Relaxed structures from a DFT study of AlBrI adsorbed on Al-terminated Al3Ta(110)

They can include metastable forms and reference structures, such as a clean host or a free molecule. Learned potentials proposed many of the starting structures, and made any amorphous part.

A slab (Al67BrITa18), relaxed in rev-vdW-DF2 with the first 48 atoms held:
87
Lattice="10.8783 0 0 -2.7196 12.8247 0 0 0 25" pbc="T T F"
Al 1.36 2.138 6
Al 4.079 2.138 6
Al 6.799 2.138 6
Al 9.518 2.138 6
Al -1.36 6.412 6
Al 1.36 6.412 6
Al 4.079 6.412 6
Al 6.799 6.412 6
Al -1.36 10.687 6
Al 1.36 10.687 6
Al 4.079 10.687 6
Al 6.799 10.687 6
Al 0 0 7.36
Ta 2.72 0 7.36
Al 5.439 0 7.36
Ta 8.159 0 7.36
Ta 0 4.275 7.36
Al 2.72 4.275 7.36
Ta 5.439 4.275 7.36
Al 8.159 4.275 7.36
Al 0 8.55 7.36
Ta 2.72 8.55 7.36
Al 5.439 8.55 7.36
Ta 8.159 8.55 7.36
Al 1.36 2.138 8.72
Al 4.079 2.138 8.72
Al 6.799 2.138 8.72
Al 9.518 2.138 8.72
Al -1.36 6.412 8.72
Al 1.36 6.412 8.72
Al 4.079 6.412 8.72
Al 6.799 6.412 8.72
Al -1.36 10.687 8.72
Al 1.36 10.687 8.72
Al 4.079 10.687 8.72
Al 6.799 10.687 8.72
Ta 0 0 10.079
Al 2.72 0 10.079
Ta 5.439 0 10.079
Al 8.159 0 10.079
Al 0 4.275 10.079
Ta 2.72 4.275 10.079
Al 5.439 4.275 10.079
Ta 8.159 4.275 10.079
Ta 0 8.55 10.079
Al 2.72 8.55 10.079
Ta 5.439 8.55 10.079
Al 8.159 8.55 10.079
Al 1.358 2.144 11.408
Al 4.078 2.133 11.406
Al 6.8 2.138 11.415
Al 9.519 2.141 11.405
Al 1.36 6.412 11.416
Al 4.081 6.414 11.414
Al 6.799 6.413 11.411
Al 9.516 6.411 11.414
Al -1.358 10.692 11.409
Al 1.361 10.681 11.407
Al 4.08 10.684 11.405
Al 6.798 10.687 11.416
Ta 2.72 0.001 12.82
Ta 8.159 0 12.783
Ta -0.01 4.271 12.784
Ta 5.439 4.282 12.785
Ta 8.159 8.543 12.785
Ta 2.73 8.553 12.781
Al 10.864 0.024 12.979
Al 2.713 4.281 13.026
Al 8.151 4.282 13.001
Al 0.006 8.542 13.026
Al 5.446 8.543 13.003
Al 2.735 12.8 12.981
Al 4.119 2.182 14.027
Al 9.486 2.153 14.032
Al -1.396 10.641 14.035
Al 4.109 10.672 14.035
Al 6.799 2.135 14.061
Al 1.309 2.196 14.094
Al -1.355 6.406 14.054
Al 1.36 6.412 14.061
Al 4.074 6.419 14.053
Al 6.799 6.413 14.052
Al 1.406 10.629 14.089
Al 6.799 10.69 14.062
Al 2.7 0.012 15.426
Br 1.41 1.499 16.798
I 1.335 11.307 17.055

A slab (Al67BrITa18), relaxed in rev-vdW-DF2 with the first 48 atoms held:
87
Lattice="10.8783 0 0 -2.7196 12.8247 0 0 0 25" pbc="T T F"
Al 1.36 2.138 6
Al 4.079 2.138 6
Al 6.799 2.138 6
Al 9.518 2.138 6
Al -1.36 6.412 6
Al 1.36 6.412 6
Al 4.079 6.412 6
Al 6.799 6.412 6
Al -1.36 10.687 6
Al 1.36 10.687 6
Al 4.079 10.687 6
Al 6.799 10.687 6
Al 0 0 7.36
Ta 2.72 0 7.36
Al 5.439 0 7.36
Ta 8.159 0 7.36
Ta 0 4.275 7.36
Al 2.72 4.275 7.36
Ta 5.439 4.275 7.36
Al 8.159 4.275 7.36
Al 0 8.55 7.36
Ta 2.72 8.55 7.36
Al 5.439 8.55 7.36
Ta 8.159 8.55 7.36
Al 1.36 2.138 8.72
Al 4.079 2.138 8.72
Al 6.799 2.138 8.72
Al 9.518 2.138 8.72
Al -1.36 6.412 8.72
Al 1.36 6.412 8.72
Al 4.079 6.412 8.72
Al 6.799 6.412 8.72
Al -1.36 10.687 8.72
Al 1.36 10.687 8.72
Al 4.079 10.687 8.72
Al 6.799 10.687 8.72
Ta 0 0 10.079
Al 2.72 0 10.079
Ta 5.439 0 10.079
Al 8.159 0 10.079
Al 0 4.275 10.079
Ta 2.72 4.275 10.079
Al 5.439 4.275 10.079
Ta 8.159 4.275 10.079
Ta 0 8.55 10.079
Al 2.72 8.55 10.079
Ta 5.439 8.55 10.079
Al 8.159 8.55 10.079
Al 1.359 2.134 11.405
Al 4.079 2.131 11.408
Al 6.799 2.143 11.409
Al 9.518 2.136 11.416
Al -1.359 6.416 11.404
Al 1.36 6.413 11.415
Al 4.08 6.407 11.406
Al 6.799 6.419 11.409
Al -1.36 10.687 11.411
Al 1.359 10.688 11.413
Al 4.079 10.687 11.419
Al 6.799 10.686 11.413
Ta 2.71 -0.001 12.781
Ta 0 4.274 12.783
Ta 5.439 4.276 12.819
Ta 8.168 8.549 12.784
Ta 2.72 8.553 12.784
Ta 5.439 12.821 12.784
Al 2.705 4.25 12.98
Al 8.174 4.301 12.979
Al 0.009 8.559 13.003
Al 5.443 8.554 13.024
Al 2.715 12.819 13.024
Al 8.15 12.816 13.005
Al 1.332 2.121 14.035
Al 6.834 2.094 14.036
Al -1.328 6.429 14.032
Al 4.041 6.454 14.028
Al -1.36 10.687 14.049
Al 4.03 2.078 14.09
Al 9.521 2.141 14.062
Al 1.358 6.409 14.061
Al 6.851 6.472 14.095
Al 1.357 10.694 14.057
Al 4.079 10.687 14.059
Al 6.8 10.681 14.057
Al 5.457 4.286 15.427
Br 6.758 5.767 16.797
I 4.099 2.761 17.056

A slab (Al67BrITa18), relaxed in rev-vdW-DF2 with the first 48 atoms held:
87
Lattice="10.8783 0 0 -2.7196 12.8247 0 0 0 25" pbc="T T F"
Al 1.36 2.138 6
Al 4.079 2.138 6
Al 6.799 2.138 6
Al 9.518 2.138 6
Al -1.36 6.412 6
Al 1.36 6.412 6
Al 4.079 6.412 6
Al 6.799 6.412 6
Al -1.36 10.687 6
Al 1.36 10.687 6
Al 4.079 10.687 6
Al 6.799 10.687 6
Al 0 0 7.36
Ta 2.72 0 7.36
Al 5.439 0 7.36
Ta 8.159 0 7.36
Ta 0 4.275 7.36
Al 2.72 4.275 7.36
Ta 5.439 4.275 7.36
Al 8.159 4.275 7.36
Al 0 8.55 7.36
Ta 2.72 8.55 7.36
Al 5.439 8.55 7.36
Ta 8.159 8.55 7.36
Al 1.36 2.138 8.72
Al 4.079 2.138 8.72
Al 6.799 2.138 8.72
Al 9.518 2.138 8.72
Al -1.36 6.412 8.72
Al 1.36 6.412 8.72
Al 4.079 6.412 8.72
Al 6.799 6.412 8.72
Al -1.36 10.687 8.72
Al 1.36 10.687 8.72
Al 4.079 10.687 8.72
Al 6.799 10.687 8.72
Ta 0 0 10.079
Al 2.72 0 10.079
Ta 5.439 0 10.079
Al 8.159 0 10.079
Al 0 4.275 10.079
Ta 2.72 4.275 10.079
Al 5.439 4.275 10.079
Ta 8.159 4.275 10.079
Ta 0 8.55 10.079
Al 2.72 8.55 10.079
Ta 5.439 8.55 10.079
Al 8.159 8.55 10.079
Al 1.358 2.136 11.414
Al 4.079 2.138 11.416
Al 6.801 2.139 11.414
Al 9.519 2.137 11.411
Al -1.361 6.412 11.415
Al 1.362 6.417 11.406
Al 4.081 6.406 11.408
Al 6.799 6.409 11.405
Al -1.36 10.691 11.405
Al 1.358 10.694 11.407
Al 4.078 10.682 11.409
Al 6.799 10.688 11.416
Ta 8.158 0.007 12.785
Ta 0.001 4.268 12.785
Ta 5.449 4.279 12.784
Ta 2.719 8.549 12.82
Ta 8.159 8.55 12.782
Ta -0.01 12.822 12.78
Al 5.433 0.007 13.025
Al 10.871 0.007 13.003
Al 2.726 4.269 13.026
Al 8.167 4.267 13.002
Al 5.454 8.525 12.979
Al -0.015 8.574 12.981
Al 1.321 6.369 14.028
Al 6.831 6.397 14.032
Al -1.389 10.702 14.035
Al 4.116 10.733 14.035
Al 1.365 2.131 14.053
Al 4.079 2.137 14.06
Al 6.794 2.143 14.054
Al 9.518 2.137 14.052
Al -1.36 6.415 14.061
Al 4.13 6.354 14.095
Al 1.313 10.745 14.09
Al 6.799 10.685 14.062
Al 2.744 8.54 15.428
Br 4.037 7.049 16.795
I 1.398 10.075 17.058

A slab (Al67BrITa18), relaxed in rev-vdW-DF2 with the first 48 atoms held:
87
Lattice="10.8783 0 0 -2.7196 12.8247 0 0 0 25" pbc="T T F"
Al 1.36 2.138 6
Al 4.079 2.138 6
Al 6.799 2.138 6
Al 9.518 2.138 6
Al -1.36 6.412 6
Al 1.36 6.412 6
Al 4.079 6.412 6
Al 6.799 6.412 6
Al -1.36 10.687 6
Al 1.36 10.687 6
Al 4.079 10.687 6
Al 6.799 10.687 6
Al 0 0 7.36
Ta 2.72 0 7.36
Al 5.439 0 7.36
Ta 8.159 0 7.36
Ta 0 4.275 7.36
Al 2.72 4.275 7.36
Ta 5.439 4.275 7.36
Al 8.159 4.275 7.36
Al 0 8.55 7.36
Ta 2.72 8.55 7.36
Al 5.439 8.55 7.36
Ta 8.159 8.55 7.36
Al 1.36 2.138 8.72
Al 4.079 2.138 8.72
Al 6.799 2.138 8.72
Al 9.518 2.138 8.72
Al -1.36 6.412 8.72
Al 1.36 6.412 8.72
Al 4.079 6.412 8.72
Al 6.799 6.412 8.72
Al -1.36 10.687 8.72
Al 1.36 10.687 8.72
Al 4.079 10.687 8.72
Al 6.799 10.687 8.72
Ta 0 0 10.079
Al 2.72 0 10.079
Ta 5.439 0 10.079
Al 8.159 0 10.079
Al 0 4.275 10.079
Ta 2.72 4.275 10.079
Al 5.439 4.275 10.079
Ta 8.159 4.275 10.079
Ta 0 8.55 10.079
Al 2.72 8.55 10.079
Ta 5.439 8.55 10.079
Al 8.159 8.55 10.079
Al 1.365 2.147 11.447
Al 4.076 2.14 11.41
Al 6.8 2.136 11.412
Al 9.521 2.139 11.414
Al -1.36 6.41 11.413
Al 1.358 6.409 11.421
Al 4.078 6.412 11.397
Al 6.796 6.413 11.416
Al -1.357 10.689 11.415
Al 1.359 10.681 11.417
Al 4.08 10.683 11.414
Al 6.8 10.689 11.411
Ta 2.729 0 12.768
Ta -0.02 4.28 12.754
Ta 5.433 4.272 12.793
Ta 2.726 8.523 12.791
Ta 8.158 8.555 12.795
Ta 5.441 12.817 12.788
Al 2.695 4.277 12.947
Al 0.006 0.006 13.013
Al 8.151 4.278 13.008
Al 0.003 8.537 13.029
Al 5.445 8.554 12.993
Al 2.725 12.806 12.997
Al 4.093 6.426 14.033
Al 9.516 6.396 14.046
Al 4.082 2.107 14.057
Al 6.808 2.132 14.054
Al 9.502 2.151 14.052
Al 1.346 6.38 14.131
Al 6.807 6.411 14.06
Al -1.343 10.696 14.055
Al 1.357 10.686 14.06
Al 4.069 10.67 14.055
Al 6.8 10.686 14.052
Al 1.334 2.139 14.184
Al 2.51 3.137 16.264
I 2.137 5.713 16.897
Br 3.806 2.241 17.95
